Relaxed surfaces of Al2SbTe (P-3m1)

Miller indices refer to the conventional cell with roughly a = 4.2 Å, c = 15.6 Å. A slab's termination, or an adsorbate's site, needn't be the most stable one. Unless it was free, the lattice is the bulk crystal's, which may come from another functional.

A (0001) slab (4 Al, 2 Sb and 2 Te atoms), relaxed in r2SCAN+rVV10:
8
Lattice="4.2423 0 0 -2.1212 3.674 0 0 0 26.3959" pbc="T T F"
Te 0 2.449 7.14
Al 2.121 1.225 8.309
Sb 2.121 1.225 10.908
Al 0 0 11.912
Al 0 0 14.484
Sb 0 2.449 15.488
Al 0 2.449 18.087
Te 2.121 1.225 19.256
